Relaxed surfaces of KClO3 (P21/m)

Miller indices refer to the conventional cell with roughly a = 4.6 Å, b = 5.5 Å, c = 7.0 Å, beta = 110.0°. A slab's termination, or an adsorbate's site, needn't be the most stable one. Unless it was free, the lattice is the bulk crystal's, which may come from another functional.

A (001) slab (4 Cl, 4 K and 12 O atoms), relaxed in r2SCAN+rVV10:
20
Lattice="4.6083 0 0 0 5.5091 0 0 0 26.83" pbc="T T F"
O 1.582 1.377 7.818
Cl 0.117 1.377 8.068
O 4.436 0.178 8.915
O 4.436 2.576 8.915
K 2.169 4.132 8.884
K 4.39 1.377 11.54
O 2.117 2.936 11.474
O 2.117 5.328 11.474
Cl 1.87 4.132 12.33
O 0.413 4.132 12.65
O 3.505 1.377 14.18
Cl 2.048 1.377 14.501
K 4.137 4.132 15.29
O 1.802 0.181 15.356
O 1.802 2.573 15.356
K 1.749 1.377 17.946
O 4.091 2.933 17.915
O 4.091 5.331 17.915
Cl 3.802 4.132 18.762
O 2.337 4.132 19.013

A (110) slab (8 Cl, 8 K and 24 O atoms), relaxed in r2SCAN+rVV10:
40
Lattice="6.937 0 0 -1.7597 6.9635 0 0 0 27.8877" pbc="T T F"
O 1.901 0.272 7.773
O 5.086 2.584 8.449
Cl -0.757 6.208 8.358
O 3.321 4.224 8.469
K 0.896 2.708 8.604
O 0.108 5.279 9.151
Cl 4.199 3.389 9.331
K 2.545 6.819 9.273
O -1.635 6.91 9.348
O 3.306 2.403 10.023
O 0.111 2.832 11.184
O 3.278 5.258 11.744
Cl 6.161 1.815 11.821
K -0.891 5.352 11.839
O 1.533 6.884 11.888
O 0.108 0.916 12.615
K 2.544 2.474 12.647
Cl 2.42 6.01 12.709
O 5.309 2.551 12.799
O 1.545 5.005 13.374
O 5.29 5.415 14.513
O 3.286 0.905 15.088
K 6.051 0.983 15.241
Cl 4.415 4.41 15.179
O 1.55 2.54 15.272
O 5.303 3.537 15.999
K 0.789 5.068 16.048
Cl 2.434 1.641 16.066
O 3.558 5.162 16.144
O 1.547 0.624 16.703
O 5.289 1.053 17.864
O 1.533 3.51 18.539
Cl 4.396 0.067 18.557
K 4.29 3.601 18.615
O -0.209 5.141 18.737
K 0.762 0.748 19.283
O 3.509 0.873 19.438
O 3.514 6.196 19.419
Cl 0.656 4.212 19.53
O -0.243 3.185 20.115

A (100) slab (6 Cl, 6 K and 18 O atoms), relaxed in r2SCAN+rVV10:
30
Lattice="5.5091 0 0 0 6.937 0 0 0 27.3592" pbc="T T F"
Cl 1.377 1.052 7.708
O 0.184 1.908 7.926
O 2.571 1.908 7.926
O 1.377 0.022 8.806
K 1.377 4.243 8.912
O 4.132 4.994 9.828
K 4.132 0.846 9.923
O 2.935 3.286 10.996
O 5.329 3.286 10.996
Cl 4.132 4.17 11.074
Cl 1.377 6.161 12.011
O 0.18 0.106 12.103
O 2.574 0.106 12.103
K 1.377 2.526 13.13
O 1.377 5.314 13.24
O 4.132 3.281 14.119
K 4.132 6.069 14.229
O 2.935 1.552 15.257
O 5.329 1.552 15.257
Cl 4.132 2.434 15.349
Cl 1.377 4.425 16.285
O 0.18 5.309 16.363
O 2.574 5.309 16.363
K 1.377 0.812 17.436
O 1.377 3.601 17.531
K 4.132 4.352 18.447
O 4.132 1.636 18.553
O 2.938 6.687 19.434
O 5.326 6.687 19.434
Cl 4.132 0.606 19.651

A (111) slab (8 Cl, 8 K and 24 O atoms), relaxed in r2SCAN+rVV10:
40
Lattice="7.1824 0 0 -2.5261 8.4907 0 0 0 26.3694" pbc="T T F"
O 0.234 1.571 7.726
Cl 0.915 0.255 7.887
K 4.812 0.928 8.507
O 2.135 0.5 8.724
O 4.666 7.887 8.696
O 3.912 3.398 9.382
O -1.232 4.599 9.822
K 1.209 2.948 10.051
Cl 4.948 3.68 10.414
O 1.913 7.634 10.451
Cl 2.707 6.376 10.598
O 5.672 2.386 10.653
K -0.776 7.062 10.918
O 1.788 5.37 11.21
O 3.764 6.657 11.61
O 0.881 1.033 12.063
O 2.881 2.286 12.433
K 5.407 0.659 12.748
Cl 1.947 1.31 13.071
O -0.999 5.35 13.118
O 2.71 0.044 13.251
Cl -0.236 4.085 13.299
K 3.487 4.735 13.622
O 6.013 3.108 13.937
O 0.83 4.362 14.307
O 2.604 7.228 14.76
O 7.106 0.024 15.16
K -0.038 6.823 15.451
O 3.222 3.008 15.717
Cl 3.66 7.509 15.771
O 4.454 6.251 15.918
Cl 3.945 1.715 15.955
K 0.502 2.446 16.318
O 2.943 0.796 16.547
O 4.982 1.996 16.987
O -0.424 4.894 17.645
O 1.701 5.998 17.674
K 4.081 4.466 17.863
Cl 0.796 5.139 18.483
O 1.477 3.824 18.643

A (001) slab (6 Cl, 6 K and 18 O atoms), relaxed in r2SCAN+rVV10 with the first 12 atoms held:
30
Lattice="4.6083 0 0 0 5.5091 0 0 0 33.2414" pbc="T T F"
O 0.426 4.132 12.639
O 3.493 1.377 14.191
Cl 2.035 1.377 14.513
K 4.125 4.132 15.26
O 1.789 0.18 15.366
O 1.789 2.574 15.366
O 4.089 2.935 17.875
O 4.089 5.329 17.875
K 1.753 1.377 17.981
Cl 3.843 4.132 18.729
O 2.385 4.132 19.05
O 0.844 1.377 20.603
O 1.588 1.377 7.812
Cl 0.124 1.377 8.066
O 4.444 0.178 8.913
O 4.444 2.576 8.913
K 2.178 4.132 8.878
K 4.404 1.377 11.544
O 2.134 2.936 11.47
O 2.134 5.328 11.47
Cl 1.884 4.132 12.324
Cl 3.994 1.377 20.917
K 1.475 4.132 21.698
O 3.744 0.181 21.772
O 3.744 2.573 21.772
O 1.434 2.933 24.328
O 1.434 5.331 24.328
K 3.7 1.377 24.363
Cl 1.146 4.132 25.175
O 4.29 4.132 25.429
